Relaxed structures from a DFT study of C on Si's site next to a vacancy of O in SiO2 (P3221)

They can include metastable forms, forms that only their symmetry keeps from distorting, and reference structures, such as a clean host or a free molecule. Many lattices were held, and may come from another functional. Learned potentials proposed many of the starting structures, and made any amorphous part.

A supercell with the defect (1 C, 47 O and 23 Si atoms, charge +2), relaxed in r2SCAN:
71
Lattice="0 -8.5203 -5.416 0 8.5203 -5.416 9.8384 0 -5.416" pbc="T T T"
O 8.233 0.686 -13.766
O 6.338 -1.063 -13.431
O 8.646 3.218 -13.312
Si 7.288 -0.004 -12.664
Si 9.616 4.245 -12.554
Si 9.72 -4.309 -12.519
O 8.712 -3.242 -11.864
O 6.358 1.095 -11.9
O 8.538 5.259 -11.658
O 8.162 -0.711 -11.519
O 3.276 -0.603 -11.477
O 5.488 3.5 -11.294
Si 3.694 -2.06 -10.933
Si 8.65 -2.05 -10.768
Si 6.325 2.242 -10.792
C 8.731 5.911 -10.569
O 7.74 -6.096 -10.292
O 5.135 -2.011 -10.233
O 2.936 2.378 -10.203
O 7.749 2.707 -10.204
O 2.59 -2.578 -9.864
O 7.764 6.139 -9.771
O 7.639 -2.44 -9.562
O 0.394 1.87 -9.58
O 5.486 1.535 -9.385
Si 1.23 -2.344 -9.069
Si 8.737 2.058 -9.061
Si 6.204 6.302 -9.111
Si 8.712 -6.464 -9.045
Si 6.136 -2.279 -9.005
Si 3.824 1.941 -8.95
O 7.932 0.717 -8.618
O 5.849 4.902 -8.409
O 0.743 -3.651 -8.308
O 3.338 0.573 -8.29
O 5.78 -3.563 -8.1
O 1.291 -1.063 -8.106
O 5.986 -0.934 -8.082
Si 6.419 0.589 -8.118
O 3.859 -5.377 -7.956
O 3.988 3.124 -7.904
O 8.841 3.037 -7.791
Si 2.237 -0.049 -7.26
Si 4.855 4.323 -7.252
Si 4.71 -4.301 -7.133
O 3.8 5.429 -6.754
O 1.325 1.132 -6.653
O 6.136 1.317 -6.741
O 1.413 -7.344 -6.542
O 3.684 -3.231 -6.514
O 3.061 -0.746 -6.068
O 0.913 -4.845 -5.984
O 0.703 3.596 -6.004
O 5.745 3.773 -6.018
Si 6.239 2.333 -5.468
Si 1.405 -6.249 -5.366
Si 3.658 -2.079 -5.388
Si 1.309 2.2 -5.44
O 5.184 -1.831 -4.864
O 2.783 2.445 -4.851
O 0.059 6.378 -4.883
O 0.282 -1.775 -4.751
O 0.326 1.683 -4.26
O 5.269 1.775 -4.308
O 2.727 -2.53 -4.147
Si 3.8 1.996 -3.671
Si 1.264 -2.196 -3.543
O 3.299 0.633 -2.976
O 0.651 -3.483 -2.783
O 1.349 -1.035 -2.437
Si 2.349 0.052 -1.807

A supercell with the defect (1 C, 47 O and 23 Si atoms, charge +2), relaxed in HSE06:
71
Lattice="0 -8.5203 -5.416 0 8.5203 -5.416 9.8384 0 -5.416" pbc="T T T"
O 8.247 0.699 -13.749
O 6.346 -1.042 -13.448
O 8.648 3.235 -13.327
Si 7.303 -0.008 -12.663
Si 9.615 4.249 -12.555
Si 9.734 -4.315 -12.52
O 6.379 1.075 -11.878
O 8.723 -3.275 -11.835
O 8.548 5.267 -11.661
O 8.174 -0.745 -11.543
O 3.296 -0.618 -11.49
O 5.482 3.47 -11.298
Si 3.686 -2.073 -10.931
Si 8.647 -2.068 -10.764
Si 6.326 2.228 -10.783
C 8.714 5.927 -10.579
O 7.723 -6.114 -10.284
O 5.108 -2.037 -10.2
O 2.931 2.366 -10.189
O 7.738 2.708 -10.189
O 2.556 -2.575 -9.889
O 7.732 6.154 -9.811
O 7.622 -2.442 -9.571
O 0.382 1.884 -9.589
O 5.488 1.524 -9.382
Si 1.212 -2.325 -9.08
Si 8.735 2.055 -9.061
Si 6.194 6.321 -9.117
Si 8.708 -6.457 -9.045
Si 6.132 -2.285 -8.993
Si 3.831 1.94 -8.946
O 7.929 0.721 -8.61
O 5.853 4.928 -8.405
O 0.73 -3.619 -8.302
O 3.353 0.581 -8.273
O 5.798 -3.56 -8.073
O 1.295 -1.039 -8.132
O 5.994 -0.936 -8.082
Si 6.418 0.586 -8.115
O 3.87 -5.36 -7.972
O 4.009 3.133 -7.92
O 8.864 3.035 -7.8
Si 2.239 -0.046 -7.265
Si 4.869 4.326 -7.257
Si 4.721 -4.306 -7.128
O 1.336 1.133 -6.655
O 6.133 1.304 -6.739
O 3.81 5.415 -6.745
O 1.419 -7.371 -6.518
O 3.7 -3.242 -6.502
O 3.044 -0.767 -6.08
O 0.943 -4.862 -6.011
O 0.688 3.585 -6.008
O 5.761 3.764 -6.035
Si 6.232 2.324 -5.473
Si 1.409 -6.259 -5.364
Si 3.648 -2.085 -5.388
Si 1.298 2.195 -5.443
O 5.162 -1.814 -4.853
O 0.027 6.403 -4.873
O 2.76 2.45 -4.837
O 0.265 -1.78 -4.732
O 0.308 1.669 -4.279
O 5.245 1.777 -4.328
O 2.713 -2.537 -4.157
Si 3.79 2.006 -3.673
Si 1.261 -2.195 -3.539
O 3.299 0.653 -2.961
O 0.66 -3.476 -2.766
O 1.364 -1.031 -2.444
Si 2.36 0.047 -1.802

A supercell with the defect (1 C, 47 O and 23 Si atoms, charge +2), relaxed in PBEsol:
71
Lattice="0 -8.5203 -5.416 0 8.5203 -5.416 9.8384 0 -5.416" pbc="T T T"
O 8.232 0.654 -13.791
O 6.31 -1.074 -13.411
O 8.623 3.195 -13.288
Si 7.277 -0.003 -12.665
Si 9.601 4.243 -12.55
Si 9.716 -4.306 -12.517
O 8.698 -3.222 -11.884
O 6.34 1.118 -11.928
O 8.513 5.268 -11.663
O 8.15 -0.685 -11.494
O 3.28 -0.576 -11.463
O 5.486 3.526 -11.268
Si 3.705 -2.046 -10.937
Si 8.654 -2.04 -10.765
Si 6.332 2.251 -10.794
C 8.733 5.924 -10.575
O 7.76 -6.086 -10.306
O 5.165 -1.998 -10.256
O 2.949 2.389 -10.215
O 7.767 2.71 -10.208
O 2.614 -2.581 -9.851
O 7.781 6.175 -9.758
O 0.41 1.86 -9.564
O 7.663 -2.452 -9.54
O 5.494 1.528 -9.388
Si 1.235 -2.346 -9.073
Si 8.747 2.047 -9.055
Si 6.203 6.3 -9.115
Si 8.716 -6.475 -9.043
Si 6.144 -2.286 -9.005
Si 3.827 1.935 -8.951
O 7.944 0.692 -8.618
O 5.856 4.881 -8.43
O 0.746 -3.67 -8.325
O 3.348 0.549 -8.304
O 5.781 -3.587 -8.114
O 1.267 -1.061 -8.101
O 5.979 -0.949 -8.059
Si 6.42 0.582 -8.117
O 3.84 -5.399 -7.928
O 3.977 3.114 -7.885
O 8.833 3.023 -7.771
Si 2.228 -0.043 -7.262
Si 4.857 4.326 -7.254
Si 4.702 -4.302 -7.129
O 3.796 5.446 -6.774
O 1.316 1.16 -6.678
O 6.127 1.316 -6.738
O 1.398 -7.327 -6.562
O 3.665 -3.216 -6.534
O 0.913 -4.818 -5.963
O 3.045 -0.725 -6.047
O 0.696 3.621 -5.979
O 5.751 3.792 -6.005
Si 6.245 2.34 -5.464
Si 1.407 -6.241 -5.366
Si 3.655 -2.072 -5.388
Si 1.315 2.212 -5.44
O 5.196 -1.819 -4.885
O 2.803 2.465 -4.866
O 0.078 6.373 -4.91
O 0.301 -1.758 -4.767
O 5.287 1.77 -4.288
O 0.348 1.666 -4.247
O 2.742 -2.542 -4.131
Si 3.802 1.989 -3.67
Si 1.265 -2.203 -3.541
O 3.289 0.606 -3.004
O 0.635 -3.507 -2.806
O 1.331 -1.054 -2.408
Si 2.341 0.053 -1.809

A supercell with the defect (1 C, 47 O and 23 Si atoms, charge +2), relaxed in RPBE:
71
Lattice="0 -8.5203 -5.416 0 8.5203 -5.416 9.8384 0 -5.416" pbc="T T T"
O 8.228 0.631 -13.803
O 6.296 -1.094 -13.385
O 8.606 3.188 -13.274
Si 7.265 -0.003 -12.661
Si 9.601 4.25 -12.565
Si 9.709 -4.296 -12.533
O 6.307 1.128 -11.951
O 8.695 -3.188 -11.918
O 8.516 5.326 -11.699
O 8.143 -0.65 -11.465
O 3.282 -0.561 -11.46
O 5.494 3.544 -11.261
Si 3.722 -2.034 -10.933
Si 8.667 -2.024 -10.771
Si 6.325 2.249 -10.796
C 8.751 5.972 -10.598
O 7.768 -6.087 -10.313
O 5.199 -1.972 -10.274
O 2.954 2.392 -10.239
O 7.773 2.684 -10.212
O 2.646 -2.567 -9.82
O 7.81 6.205 -9.753
O 0.417 1.857 -9.551
O 7.694 -2.472 -9.532
O 5.495 1.511 -9.38
Si 1.242 -2.341 -9.074
Si 6.211 6.301 -9.119
Si 8.714 -6.483 -9.039
Si 6.163 -2.307 -9.012
Si 3.816 1.927 -8.959
Si 8.749 2.033 -9.041
O 7.968 0.665 -8.577
O 5.854 4.867 -8.451
O 0.741 -3.688 -8.362
O 3.318 0.534 -8.328
O 5.78 -3.635 -8.159
O 1.239 -1.076 -8.065
Si 6.434 0.548 -8.088
O 5.995 -0.99 -8.028
O 3.803 -5.413 -7.898
O 3.947 3.11 -7.886
O 8.805 3.027 -7.762
Si 2.212 -0.037 -7.254
Si 4.849 4.319 -7.263
Si 4.697 -4.305 -7.135
O 3.791 5.446 -6.77
O 1.294 1.173 -6.677
O 6.112 1.268 -6.703
O 1.357 -7.338 -6.565
O 3.676 -3.184 -6.561
O 0.907 -4.805 -5.968
O 3.056 -0.688 -6.032
O 0.694 3.647 -5.974
O 5.753 3.779 -6.015
Si 6.241 2.327 -5.452
Si 1.398 -6.238 -5.373
Si 3.673 -2.049 -5.396
Si 1.314 2.23 -5.435
O 5.224 -1.791 -4.904
O 2.814 2.487 -4.876
O 0.104 6.428 -4.94
O 0.325 -1.743 -4.786
O 5.293 1.77 -4.254
O 0.364 1.671 -4.225
O 2.769 -2.54 -4.131
Si 3.79 1.986 -3.661
Si 1.277 -2.215 -3.552
O 3.258 0.591 -3.021
O 0.65 -3.549 -2.852
O 1.308 -1.086 -2.388
Si 2.317 0.043 -1.807
